Relaxed structures from a DFT study of O at the coincidence interface of Mo(001) with TiN(001)

They can include metastable forms and reference structures, such as a clean host or a free molecule. Learned potentials proposed many of the starting structures, and made any amorphous part.

A periodic cell (128 Mo and 1 O atoms), relaxed in r2SCAN:
129
Lattice="12.6031 0 0 0 12.6031 0 0 0 12.6031" pbc="T T T"
Mo 3.123 3.123 0.05
Mo 6.311 3.122 0.048
Mo 9.448 3.146 0.007
Mo 12.588 3.145 0.008
Mo 3.125 6.307 0.032
Mo 6.306 6.306 0.029
Mo 9.446 6.3 0.006
Mo 12.588 6.3 0.008
Mo 3.139 9.454 0.011
Mo 6.295 9.455 0.01
Mo 9.444 9.451 0.008
Mo 12.592 9.45 0.011
Mo 3.139 12.594 0.008
Mo 6.296 12.594 0.007
Mo 9.445 12.599 0.007
Mo 12.592 12.598 0.007
Mo 1.554 1.559 1.582
Mo 4.717 1.559 1.592
Mo 7.879 1.56 1.581
Mo 11.018 1.568 1.581
Mo 1.557 4.721 1.592
Mo 7.875 4.721 1.591
Mo 11.017 4.72 1.583
Mo 1.557 7.879 1.581
Mo 4.717 7.878 1.593
Mo 7.875 7.88 1.581
Mo 11.018 7.873 1.581
Mo 1.563 11.021 1.58
Mo 4.716 11.022 1.583
Mo 7.869 11.021 1.581
Mo 11.018 11.023 1.579
Mo 4.716 4.72 1.657
Mo 3.13 3.135 3.157
Mo 6.303 3.134 3.156
Mo 9.45 3.142 3.157
Mo 12.587 3.142 3.157
Mo 3.13 6.304 3.157
Mo 6.302 6.303 3.156
Mo 9.448 6.297 3.156
Mo 12.586 6.298 3.157
Mo 6.294 9.449 3.157
Mo 9.442 9.447 3.156
Mo 12.593 9.447 3.158
Mo 3.139 9.45 3.157
Mo 3.138 12.59 3.157
Mo 6.295 12.589 3.157
Mo 9.443 12.597 3.156
Mo 12.593 12.598 3.157
Mo 1.553 1.559 4.733
Mo 4.716 1.558 4.721
Mo 7.879 1.559 4.732
Mo 11.018 1.568 4.732
Mo 1.557 4.721 4.722
Mo 4.716 4.719 4.658
Mo 7.875 4.721 4.722
Mo 11.018 4.72 4.731
Mo 1.558 7.879 4.732
Mo 4.715 7.878 4.721
Mo 7.875 7.88 4.731
Mo 11.018 7.873 4.733
Mo 1.563 11.021 4.732
Mo 4.716 11.021 4.731
Mo 7.869 11.021 4.733
Mo 11.017 11.023 4.735
Mo 3.123 3.123 6.267
Mo 6.31 3.122 6.263
Mo 9.448 3.144 6.306
Mo 12.588 3.145 6.308
Mo 3.125 6.306 6.284
Mo 6.307 6.306 6.283
Mo 9.447 6.3 6.306
Mo 12.588 6.299 6.306
Mo 9.442 9.45 6.304
Mo 12.591 9.45 6.306
Mo 3.137 9.454 6.304
Mo 6.294 9.453 6.303
Mo 3.138 12.593 6.307
Mo 6.294 12.593 6.306
Mo 9.444 12.598 6.306
Mo 12.59 12.599 6.307
Mo 4.72 4.672 7.565
Mo 1.567 1.574 7.893
Mo 4.716 1.568 7.876
Mo 7.865 1.575 7.893
Mo 11.018 1.571 7.883
Mo 1.557 4.719 7.87
Mo 7.874 4.719 7.87
Mo 11.017 4.725 7.885
Mo 1.559 7.881 7.885
Mo 4.715 7.903 7.854
Mo 7.873 7.881 7.886
Mo 11.017 7.877 7.883
Mo 1.562 11.026 7.882
Mo 4.716 11.025 7.883
Mo 7.87 11.026 7.884
Mo 11.018 11.023 7.884
Mo 3.109 3.114 9.46
Mo 6.326 3.111 9.457
Mo 9.449 3.153 9.458
Mo 12.587 3.153 9.459
O 4.71 5.042 9.459
Mo 3.103 6.344 9.46
Mo 6.325 6.34 9.455
Mo 9.443 6.299 9.458
Mo 12.59 6.299 9.459
Mo 3.141 9.454 9.459
Mo 6.291 9.454 9.457
Mo 9.444 9.452 9.457
Mo 12.59 9.452 9.46
Mo 3.146 12.596 9.459
Mo 6.287 12.595 9.458
Mo 9.444 12.599 9.458
Mo 12.592 12.599 9.459
Mo 1.568 1.576 11.023
Mo 4.717 1.569 11.04
Mo 7.865 1.574 11.024
Mo 11.018 1.571 11.033
Mo 1.558 4.719 11.048
Mo 7.874 4.719 11.047
Mo 11.018 4.725 11.031
Mo 1.559 7.881 11.031
Mo 7.872 7.881 11.032
Mo 11.018 7.877 11.034
Mo 1.563 11.026 11.032
Mo 4.716 11.026 11.033
Mo 7.87 11.026 11.034
Mo 11.018 11.024 11.033
Mo 4.717 7.904 11.062
Mo 4.713 4.671 11.352

A periodic cell (128 Mo and 1 O atoms), relaxed in r2SCAN:
129
Lattice="12.6031 0 0 0 12.6031 0 0 0 12.6031" pbc="T T T"
O 1.575 1.244 -0.001
Mo 6.309 3.14 0
Mo 9.447 3.14 0.001
Mo 3.186 3.181 -0.001
Mo 12.571 3.181 0.002
Mo 0.005 6.3 0.001
Mo 3.147 6.301 0
Mo 6.304 6.297 0
Mo 9.453 6.296 0.001
Mo 0.002 9.441 0.002
Mo 3.152 9.442 0
Mo 6.306 9.443 -0.001
Mo 9.451 9.444 0.001
Mo 6.305 12.597 0
Mo 9.452 12.596 0.001
Mo 12.568 12.553 0.004
Mo 4.735 1.574 1.589
Mo 7.879 1.567 1.573
Mo 11.022 1.573 1.589
Mo 1.578 4.725 1.583
Mo 4.726 4.719 1.566
Mo 7.878 4.722 1.576
Mo 11.031 4.717 1.565
Mo 1.577 7.87 1.575
Mo 4.73 7.87 1.576
Mo 7.878 7.872 1.575
Mo 11.026 7.87 1.575
Mo 1.577 10.992 1.605
Mo 4.734 11.015 1.573
Mo 7.878 11.019 1.575
Mo 11.022 11.014 1.573
Mo 1.574 1.621 1.892
Mo 6.308 3.147 3.151
Mo 9.448 3.148 3.153
Mo 3.17 3.17 3.192
Mo 12.586 3.171 3.195
Mo -0.001 6.302 3.153
Mo 3.156 6.303 3.152
Mo 6.306 6.297 3.152
Mo 9.452 6.298 3.153
Mo 3.156 9.442 3.155
Mo 6.304 9.446 3.153
Mo 9.454 9.446 3.155
Mo 12.601 9.442 3.156
Mo 3.168 12.589 3.175
Mo 6.308 12.597 3.153
Mo 9.449 12.596 3.153
Mo 12.59 12.59 3.176
Mo 4.736 1.572 4.736
Mo 7.878 1.572 4.728
Mo 11.021 1.572 4.737
Mo 1.577 4.734 4.738
Mo 4.74 4.734 4.726
Mo 7.878 4.725 4.727
Mo 11.017 4.734 4.726
Mo 1.577 7.874 4.728
Mo 4.73 7.875 4.726
Mo 7.879 7.873 4.724
Mo 11.027 7.874 4.726
Mo 1.577 11.018 4.738
Mo 4.735 11.017 4.726
Mo 7.878 11.023 4.726
Mo 11.021 11.016 4.728
Mo 1.577 1.573 4.801
Mo 3.163 3.158 6.302
Mo 6.309 3.15 6.302
Mo 9.446 3.15 6.302
Mo 12.594 3.158 6.302
Mo 3.155 6.306 6.302
Mo 6.303 6.298 6.302
Mo 9.453 6.298 6.302
Mo 12.601 6.306 6.302
Mo -0.001 9.446 6.302
Mo 3.154 9.446 6.302
Mo 6.303 9.449 6.301
Mo 9.454 9.449 6.302
Mo 3.163 12.592 6.301
Mo 6.31 12.598 6.302
Mo 9.448 12.598 6.303
Mo 12.594 12.592 6.302
Mo 1.576 1.572 7.802
Mo 4.736 1.572 7.867
Mo 7.879 1.572 7.876
Mo 11.021 1.572 7.868
Mo 1.576 4.734 7.867
Mo 4.739 4.734 7.877
Mo 7.879 4.725 7.878
Mo 11.017 4.732 7.878
Mo 1.577 7.874 7.876
Mo 4.73 7.875 7.879
Mo 7.878 7.873 7.88
Mo 11.027 7.875 7.878
Mo 1.576 11.018 7.865
Mo 4.736 11.016 7.878
Mo 7.878 11.023 7.877
Mo 11.021 11.016 7.877
Mo 3.17 3.17 9.409
Mo 12.586 3.17 9.411
Mo 3.154 9.441 9.447
Mo 6.304 9.445 9.448
Mo 12.601 9.441 9.449
Mo 3.168 12.589 9.428
Mo 12.59 12.589 9.43
Mo 6.308 3.148 9.451
Mo 9.448 3.146 9.452
Mo 3.154 6.302 9.451
Mo 6.304 6.298 9.451
Mo 9.451 6.296 9.452
Mo 12.6 6.301 9.452
Mo 9.452 9.445 9.451
Mo 6.307 12.596 9.451
Mo 9.45 12.595 9.452
Mo 1.581 1.622 10.711
Mo 4.734 1.574 11.014
Mo 7.878 1.567 11.031
Mo 11.022 1.573 11.015
Mo 1.577 4.724 11.022
Mo 4.725 4.717 11.038
Mo 7.878 4.721 11.029
Mo 11.031 4.718 11.038
Mo 1.577 7.87 11.029
Mo 4.73 7.87 11.03
Mo 7.878 7.872 11.029
Mo 11.026 7.87 11.028
Mo 1.576 10.991 11
Mo 4.734 11.015 11.031
Mo 7.878 11.018 11.028
Mo 11.023 11.014 11.029
Mo 3.189 12.554 12.602

A periodic cell (127 Mo and 1 O atoms), relaxed in r2SCAN:
128
Lattice="12.6031 0 0 0 12.6031 0 0 0 12.6031" pbc="T T T"
Mo 6.247 0 0.001
Mo 9.279 -0.001 0.001
Mo 3.159 3.148 -0.001
Mo 9.465 3.147 0
Mo 0.046 3.155 -0.001
Mo 6.308 3.153 0
Mo 0.009 6.301 -0.001
Mo 3.164 6.302 -0.001
Mo 6.313 6.302 0
Mo 9.464 6.302 0
Mo 0.045 9.447 0
Mo 3.159 9.456 0
Mo 6.309 9.451 0
Mo 9.466 9.457 0
Mo 11.094 1.539 1.536
Mo 11.094 11.067 1.536
Mo 1.583 1.577 1.575
Mo 4.731 1.576 1.575
Mo 7.877 1.584 1.582
Mo 1.587 4.733 1.575
Mo 4.734 4.726 1.575
Mo 7.889 4.727 1.574
Mo 11.039 4.718 1.572
Mo 1.588 7.872 1.575
Mo 4.735 7.879 1.575
Mo 7.89 7.878 1.574
Mo 11.038 7.886 1.573
Mo 1.584 11.029 1.574
Mo 4.731 11.03 1.575
Mo 7.877 11.022 1.582
Mo 3.159 0 3.147
Mo 9.464 0 3.147
Mo 0.001 3.141 3.139
Mo 3.146 3.146 3.144
Mo 9.469 3.143 3.141
Mo 9.465 6.302 3.149
Mo 0 9.463 3.14
Mo 3.145 9.459 3.143
Mo 9.469 9.462 3.141
Mo 0.044 0 3.155
Mo 6.308 0.001 3.153
Mo 6.303 3.155 3.154
Mo 0.01 6.302 3.152
Mo 3.162 6.303 3.152
Mo 6.314 6.303 3.153
Mo 6.303 9.45 3.154
Mo 1.587 1.577 4.731
Mo 4.734 1.576 4.724
Mo 7.89 1.575 4.726
Mo 11.039 1.575 4.717
Mo 1.587 4.726 4.724
Mo 4.739 4.727 4.725
Mo 7.889 4.727 4.726
Mo 11.041 4.724 4.722
Mo 1.587 7.879 4.725
Mo 4.739 7.878 4.725
Mo 7.89 7.878 4.726
Mo 11.041 7.881 4.722
Mo 1.588 11.027 4.732
Mo 4.735 11.029 4.724
Mo 7.891 11.03 4.726
Mo 11.04 11.03 4.717
Mo 0.009 0 6.301
Mo 3.163 0.001 6.301
Mo 6.312 0.001 6.301
Mo 9.466 0.001 6.302
Mo 0.01 3.152 6.301
Mo 3.163 3.154 6.302
Mo 6.314 3.154 6.301
Mo 9.465 3.15 6.302
Mo 0 6.302 6.301
Mo 3.152 6.302 6.301
Mo 6.304 6.302 6.301
Mo 9.449 6.302 6.301
Mo 3.163 9.45 6.302
Mo 6.314 9.45 6.301
Mo 0.01 9.451 6.301
Mo 9.466 9.454 6.302
Mo 1.588 1.576 7.87
Mo 4.735 1.576 7.878
Mo 7.891 1.575 7.877
Mo 11.04 1.574 7.885
Mo 1.587 4.726 7.877
Mo 4.739 4.726 7.878
Mo 7.89 4.726 7.877
Mo 11.041 4.723 7.88
Mo 1.587 7.878 7.877
Mo 4.739 7.878 7.878
Mo 7.89 7.878 7.877
Mo 11.041 7.88 7.88
Mo 1.587 11.027 7.87
Mo 4.735 11.029 7.878
Mo 7.89 11.029 7.877
Mo 11.039 11.029 7.885
Mo 0.045 0 9.448
Mo 6.303 3.154 9.45
Mo 3.163 6.301 9.45
Mo 6.315 6.301 9.45
Mo 6.304 9.45 9.449
Mo 3.16 0 9.454
Mo 6.309 0 9.451
Mo 9.465 0 9.457
Mo 0 3.141 9.462
Mo 3.146 3.144 9.458
Mo 9.47 3.141 9.463
Mo 0.01 6.301 9.45
Mo 9.466 6.301 9.454
Mo 0.001 9.462 9.463
Mo 3.146 9.459 9.458
Mo 9.47 9.462 9.463
Mo 1.586 1.577 11.026
Mo 4.733 1.576 11.028
Mo 7.878 1.583 11.021
Mo 1.588 4.733 11.025
Mo 4.735 4.726 11.028
Mo 7.89 4.727 11.028
Mo 11.039 4.718 11.03
Mo 1.587 7.871 11.026
Mo 4.735 7.878 11.028
Mo 7.889 7.877 11.028
Mo 11.038 7.885 11.03
Mo 1.585 11.026 11.026
Mo 4.733 11.029 11.027
Mo 7.877 11.022 11.02
Mo 11.097 1.536 11.067
Mo 11.096 11.066 11.066
Mo 3.1 0.001 12.601
O 11.31 0.002 12.602

A periodic cell (74 Mo, 36 N, 1 O and 36 Ti atoms), relaxed in r2SCAN with the first 26 atoms held:
147
Lattice="6.3013 6.3013 0 -6.3013 6.3013 0 -0.3913 -0.3913 23.6406" pbc="T T T"
Ti 0.128 2.231 19.224
N -2.032 6.373 19.151
Ti 2.118 4.221 19.257
N -4.114 4.291 19.339
Ti 0.077 6.375 19.267
Ti -2.03 8.482 19.267
Ti 2.101 8.51 19.252
Ti 0.106 10.506 19.252
Ti -2.035 4.213 19.351
N 0.045 4.298 19.352
N 4.235 4.281 19.358
N 2.178 6.338 19.358
Ti -4.191 6.37 19.351
Ti 4.269 6.372 19.354
N 0.043 8.448 19.354
N -4.107 8.45 19.352
N 0.029 0.049 19.465
N -2.054 2.132 19.465
Mo -3.588 4.816 21.495
Mo -0.289 4.812 21.5
Mo 2.977 5.08 21.509
Mo -3.592 8.115 21.5
Mo -0.277 8.128 21.508
Mo -0.518 1.585 21.584
Mo 3.044 7.966 21.555
Mo -0.438 11.449 21.555
Mo 0.081 2.16 0.98
Mo -3.075 5.307 0.966
Mo 0.068 5.31 0.96
Mo 3.206 5.285 0.967
Mo -3.069 8.447 0.963
Mo 0.061 8.44 0.964
Mo 3.202 8.457 0.982
Mo 0.076 11.584 0.983
Mo -1.503 3.727 2.505
Mo 1.653 3.718 2.501
Mo -4.644 6.866 2.508
Mo -1.501 6.869 2.492
Mo 1.642 6.866 2.507
Mo -1.502 10.011 2.508
Mo 1.648 10.018 2.519
Mo 4.799 6.864 2.556
Mo 0.083 2.137 4.098
Mo -3.073 5.29 4.11
Mo 0.077 5.294 4.102
Mo 3.232 5.282 4.11
Mo -3.061 8.44 4.108
Mo 0.079 8.437 4.123
Mo 3.223 8.441 4.11
Mo 0.079 11.578 4.116
Mo -1.495 3.713 5.628
Mo 1.674 3.711 5.64
Mo -4.635 6.852 5.643
Mo 4.807 6.842 5.657
Mo -1.489 6.855 5.67
Mo 1.668 6.852 5.665
Mo -1.487 10.007 5.672
Mo 1.663 10.007 5.676
Mo 0.091 2.128 7.166
Mo -3.054 5.277 7.25
Mo 0.091 5.303 7.241
Mo 3.256 5.262 7.241
Mo 3.217 8.43 7.239
Mo -3.021 8.425 7.26
Mo 0.092 8.424 7.263
Mo 0.096 11.543 7.261
Mo -1.391 3.616 8.687
Mo 1.577 3.571 8.704
Mo 4.948 6.946 8.709
Mo -4.756 6.976 8.724
Mo 1.772 6.745 8.76
Mo -1.576 6.78 8.84
Mo 1.744 10.1 8.834
Mo -1.567 10.086 8.871
Mo 0.135 8.394 10.047
Mo 3.088 8.44 10.345
Mo 0.079 5.442 10.358
Mo 0.092 2.123 10.548
Mo -2.663 8.442 10.669
Mo 0.082 11.176 10.677
O 1.457 7.074 10.896
Mo 2.383 4.3 10.995
Mo -2.191 4.403 10.999
Mo 4.223 6.137 11.002
Mo -4.035 6.247 11.019
N 0.043 2.168 12.893
Ti 2.067 6.455 12.869
N -2.076 8.464 12.864
Ti 0.024 8.497 12.861
N 0.054 10.596 12.882
Ti 0.055 0.119 12.997
Ti -2.025 2.158 12.951
Ti 2.099 2.163 12.999
Ti -4.2 4.185 13.007
Ti 0.061 4.237 12.956
N -2.047 4.263 13.014
N 2.157 4.273 13.021
N -4.151 6.368 13.035
Ti -1.97 6.419 12.996
N 0.031 6.367 12.97
N 4.248 6.363 13.025
N 2.151 8.486 12.994
Ti -1.993 10.513 13.036
Ti -2.043 4.257 15.04
N 0.047 8.475 15.036
N 0.048 0.063 15.096
N -2.052 2.167 15.083
Ti 0.051 2.168 15.128
N 2.155 2.169 15.082
N -4.146 4.265 15.08
N 0.05 4.271 15.069
Ti 2.142 4.281 15.061
N 4.251 4.272 15.086
Ti -4.156 6.368 15.055
N -2.047 6.364 15.05
Ti 0.067 6.374 15.089
N 2.149 6.374 15.063
Ti 4.24 6.377 15.062
Ti -2.045 8.469 15.058
Ti 2.142 8.459 15.114
Ti 0.056 10.564 15.083
Ti 0.035 0.063 17.246
N 0.052 2.165 17.191
Ti -4.125 4.287 17.202
N -2.046 4.251 17.208
Ti 0.036 4.284 17.203
N 2.153 4.268 17.186
Ti 4.25 4.298 17.206
N -4.159 6.364 17.214
Ti -2.061 6.355 17.198
N 0.061 6.366 17.196
Ti 2.186 6.368 17.231
N 4.258 6.372 17.227
Ti -4.127 8.447 17.198
N -2.046 8.474 17.188
Ti 0.039 8.454 17.184
N 2.157 8.465 17.201
N 0.054 10.569 17.19
Ti -2.049 2.144 17.254
Mo -1.905 6.487 22.937
Mo 1.246 3.34 22.981
Mo -1.903 3.364 23.017
Mo -5.032 6.49 23.017
Mo 1.226 6.492 22.979
Mo -1.901 9.621 22.979
Mo 1.238 9.63 22.993
Mo 4.388 6.481 23.167

A periodic cell (74 Mo, 36 N, 1 O and 36 Ti atoms), relaxed in r2SCAN with the first 26 atoms held:
147
Lattice="6.3013 6.3013 0 -6.3013 6.3013 0 -0.3913 -0.3913 23.6406" pbc="T T T"
Ti 0.128 2.231 19.224
N -2.032 6.373 19.151
Ti 2.118 4.221 19.257
N -4.114 4.291 19.339
Ti 0.077 6.375 19.267
Ti -2.03 8.482 19.267
Ti 2.101 8.51 19.252
Ti 0.106 10.506 19.252
Ti -2.035 4.213 19.351
N 0.045 4.298 19.352
N 4.235 4.281 19.358
N 2.178 6.338 19.358
Ti -4.191 6.37 19.351
Ti 4.269 6.372 19.354
N 0.043 8.448 19.354
N -4.107 8.45 19.352
N 0.029 0.049 19.465
N -2.054 2.132 19.465
Mo -3.588 4.816 21.495
Mo -0.289 4.812 21.5
Mo 2.977 5.08 21.509
Mo -3.592 8.115 21.5
Mo -0.277 8.128 21.508
Mo -0.518 1.585 21.584
Mo 3.044 7.966 21.555
Mo -0.438 11.449 21.555
Mo 0.082 2.185 0.98
Mo -3.073 5.331 0.965
Mo 0.067 5.335 0.962
Mo 3.207 5.308 0.968
Mo -3.068 8.471 0.964
Mo 0.063 8.466 0.965
Mo 3.203 8.482 0.983
Mo 0.079 11.608 0.982
Mo -1.499 3.764 2.509
Mo 1.653 3.755 2.501
Mo -4.641 6.904 2.509
Mo -1.497 6.906 2.492
Mo 1.644 6.903 2.511
Mo -1.501 10.047 2.511
Mo 1.651 10.055 2.516
Mo 4.8 6.902 2.551
Mo 0.085 2.188 4.098
Mo -3.065 5.339 4.109
Mo 0.08 5.344 4.108
Mo 3.228 5.33 4.11
Mo -3.059 8.484 4.109
Mo 0.082 8.484 4.124
Mo 3.226 8.484 4.112
Mo 0.081 11.628 4.112
Mo -1.49 3.778 5.643
Mo 1.67 3.773 5.642
Mo -4.627 6.912 5.642
Mo 4.806 6.909 5.644
Mo -1.484 6.919 5.669
Mo 1.668 6.917 5.674
Mo -1.487 10.071 5.675
Mo 1.669 10.072 5.67
Mo 0.094 2.196 7.166
Mo 3.248 5.346 7.246
Mo -3.039 5.361 7.244
Mo 3.22 8.496 7.241
Mo 0.096 11.622 7.242
Mo 0.098 5.384 7.261
Mo -3.019 8.5 7.26
Mo 0.093 8.496 7.267
Mo 1.547 3.649 8.726
Mo -1.347 3.679 8.706
Mo 4.91 7.01 8.689
Mo -4.725 7.056 8.703
Mo 1.745 6.821 8.836
Mo -1.579 10.146 8.838
Mo 1.778 10.181 8.764
Mo -1.565 6.839 8.868
Mo 0.136 8.535 10.045
Mo 3.085 8.48 10.347
Mo 0.076 11.485 10.35
Mo 0.095 2.193 10.549
Mo 0.086 5.76 10.69
Mo -2.652 8.488 10.682
O 1.454 9.853 10.906
Mo 2.268 4.372 11.02
Mo -2.083 4.484 10.993
Mo 4.116 6.219 11.006
Mo -3.924 6.321 10.994
Ti 0.023 8.426 12.846
N 0.043 2.145 12.894
Ti -4.237 4.165 12.877
N 0.057 6.328 12.868
N -2.075 8.46 12.865
Ti 0.059 0.08 12.952
Ti -2.024 2.162 12.953
Ti 2.097 2.16 13.001
Ti 0.057 4.199 13.001
N -2.055 4.259 13.012
N 2.152 4.254 13.044
N -4.145 6.349 13.013
Ti -1.993 6.411 13.028
Ti 2.106 6.435 13.009
N 4.257 6.359 13.026
N 2.153 8.432 12.996
Ti -1.97 10.509 13.006
N 0.028 10.557 12.994
Ti -2.064 4.243 15.043
Ti -4.162 6.34 15.043
N 0.047 8.452 15.038
N 0.05 0.05 15.085
N -2.053 2.153 15.084
Ti 0.051 2.154 15.127
N -4.153 4.251 15.065
N 0.046 4.259 15.084
Ti 2.148 4.25 15.075
N 4.257 4.26 15.08
N -2.055 6.35 15.058
Ti 0.058 6.359 15.057
N 2.157 6.36 15.081
Ti 4.261 6.363 15.057
N -4.145 8.45 15.083
Ti -2.043 8.463 15.057
Ti 2.141 8.468 15.115
Ti 0.062 10.546 15.115
N 0.052 2.156 17.192
N -2.05 4.244 17.21
Ti -4.127 4.278 17.216
Ti 0.032 4.277 17.198
N 2.155 4.258 17.191
Ti 4.253 4.289 17.219
Ti -2.059 6.346 17.189
N -4.161 6.355 17.21
N 0.061 6.358 17.188
Ti 2.185 6.357 17.217
N 4.261 6.364 17.228
Ti -4.128 8.437 17.197
Ti 0.039 8.442 17.186
N -2.047 8.467 17.187
N 2.157 8.459 17.201
N 0.054 10.561 17.2
Ti 0.038 0.056 17.255
Ti -2.048 2.14 17.254
Mo -1.906 6.5 22.935
Mo -1.903 3.374 23.017
Mo 1.249 3.353 22.983
Mo -5.032 6.502 23.017
Mo 1.226 6.505 22.982
Mo -1.899 9.632 22.982
Mo 1.238 9.642 22.992
Mo 4.389 6.492 23.165

A periodic cell (74 Mo, 36 N, 1 O and 36 Ti atoms), relaxed in r2SCAN with the first 26 atoms held:
147
Lattice="6.3013 6.3013 0 -6.3013 6.3013 0 -0.3913 -0.3913 23.6406" pbc="T T T"
Ti 0.128 2.231 19.224
N -2.032 6.373 19.151
Ti 2.118 4.221 19.257
N -4.114 4.291 19.339
Ti 0.077 6.375 19.267
Ti -2.03 8.482 19.267
Ti 2.101 8.51 19.252
Ti 0.106 10.506 19.252
Ti -2.035 4.213 19.351
N 0.045 4.298 19.352
N 4.235 4.281 19.358
N 2.178 6.338 19.358
Ti -4.191 6.37 19.351
Ti 4.269 6.372 19.354
N 0.043 8.448 19.354
N -4.107 8.45 19.352
N 0.029 0.049 19.465
N -2.054 2.132 19.465
Mo -3.588 4.816 21.495
Mo -0.289 4.812 21.5
Mo 2.977 5.08 21.509
Mo -3.592 8.115 21.5
Mo -0.277 8.128 21.508
Mo -0.518 1.585 21.584
Mo 3.044 7.966 21.555
Mo -0.438 11.449 21.555
Mo 0.056 2.159 0.98
Mo -3.101 5.304 0.965
Mo 0.042 5.311 0.959
Mo 3.182 5.285 0.967
Mo -3.093 8.446 0.961
Mo 0.035 8.44 0.963
Mo 3.177 8.457 0.983
Mo 0.052 11.583 0.983
Mo -1.54 3.724 2.509
Mo 1.616 3.719 2.496
Mo -4.681 6.863 2.509
Mo -1.536 6.867 2.489
Mo 1.607 6.865 2.509
Mo -1.538 10.01 2.51
Mo 1.61 10.015 2.517
Mo 4.762 6.864 2.556
Mo 0.032 2.137 4.098
Mo -3.121 5.283 4.108
Mo 0.034 5.294 4.102
Mo 3.184 5.287 4.11
Mo -3.112 8.439 4.103
Mo 0.031 8.436 4.122
Mo 3.173 8.439 4.115
Mo 0.034 11.578 4.116
Mo -1.561 3.708 5.642
Mo 1.609 3.713 5.625
Mo -4.699 6.843 5.641
Mo 4.743 6.849 5.66
Mo -1.556 6.85 5.66
Mo 1.602 6.853 5.673
Mo -1.552 10.008 5.674
Mo 1.597 10.002 5.673
Mo 0.023 2.127 7.167
Mo -3.144 5.262 7.242
Mo 0.021 5.301 7.24
Mo 3.169 5.272 7.248
Mo -3.103 8.428 7.239
Mo 0.019 8.424 7.264
Mo 3.136 8.422 7.259
Mo 0.017 11.541 7.261
Mo -1.459 3.571 8.705
Mo 1.51 3.613 8.687
Mo -4.833 6.945 8.704
Mo 4.871 6.975 8.73
Mo -1.658 6.746 8.758
Mo 1.693 6.774 8.838
Mo -1.629 10.098 8.839
Mo 1.681 10.083 8.863
Mo -0.015 8.389 10.048
Mo -2.968 8.441 10.349
Mo 0.038 5.437 10.356
Mo 0.019 2.121 10.547
Mo 2.765 8.44 10.681
Mo 0.04 11.175 10.677
O -1.342 7.063 10.885
Mo -2.27 4.293 10.995
Mo 2.303 4.406 11.002
Mo -4.107 6.133 10.995
Mo 4.149 6.251 11.026
N 0.067 2.169 12.893
Ti -1.949 6.454 12.875
Ti 0.093 8.497 12.858
N 2.193 8.462 12.881
N 0.059 10.597 12.881
Ti 0.058 0.118 12.997
Ti -1.984 2.16 12.997
Ti 2.136 2.161 12.956
Ti -4.194 4.209 13.04
Ti 0.059 4.236 12.956
N -2.041 4.27 13.013
N 2.163 4.265 13.022
N -4.133 6.363 13.013
N 0.086 6.368 12.971
Ti 2.088 6.416 13.003
N 4.266 6.368 13.048
N -2.034 8.49 12.971
Ti -1.987 10.492 13.003
Ti -2.028 4.277 15.042
Ti -4.126 6.375 15.041
N -2.03 6.374 15.032
N 0.071 8.475 15.036
N -2.04 2.169 15.095
Ti 0.065 2.169 15.128
N -4.131 4.272 15.086
N 0.064 4.271 15.069
Ti 2.159 4.261 15.059
N 4.265 4.266 15.08
N -6.234 6.364 15.096
Ti 0.059 6.375 15.088
N 2.163 6.367 15.079
Ti 4.267 6.368 15.077
N -4.133 8.467 15.069
Ti -2.027 8.465 15.087
Ti 2.16 8.466 15.082
Ti 0.061 10.564 15.081
Ti 0.043 0.063 17.246
Ti -2.042 2.146 17.247
N 0.061 2.165 17.191
Ti -4.116 4.288 17.189
N -2.039 4.255 17.208
Ti 0.041 4.285 17.203
N 2.162 4.265 17.186
Ti 4.26 4.299 17.22
N -4.15 6.366 17.208
Ti -2.051 6.354 17.206
N 0.067 6.367 17.197
Ti 2.196 6.363 17.22
N 4.268 6.371 17.233
Ti -4.12 8.445 17.203
N -2.037 8.472 17.197
Ti 0.05 8.454 17.182
N 2.165 8.467 17.19
N 0.063 10.569 17.19
Mo -1.917 6.487 22.934
Mo 1.235 3.337 22.978
Mo -1.914 3.363 23.019
Mo -5.042 6.49 23.018
Mo 1.215 6.491 22.978
Mo -1.913 9.621 22.979
Mo 1.225 9.629 22.99
Mo 4.377 6.481 23.168
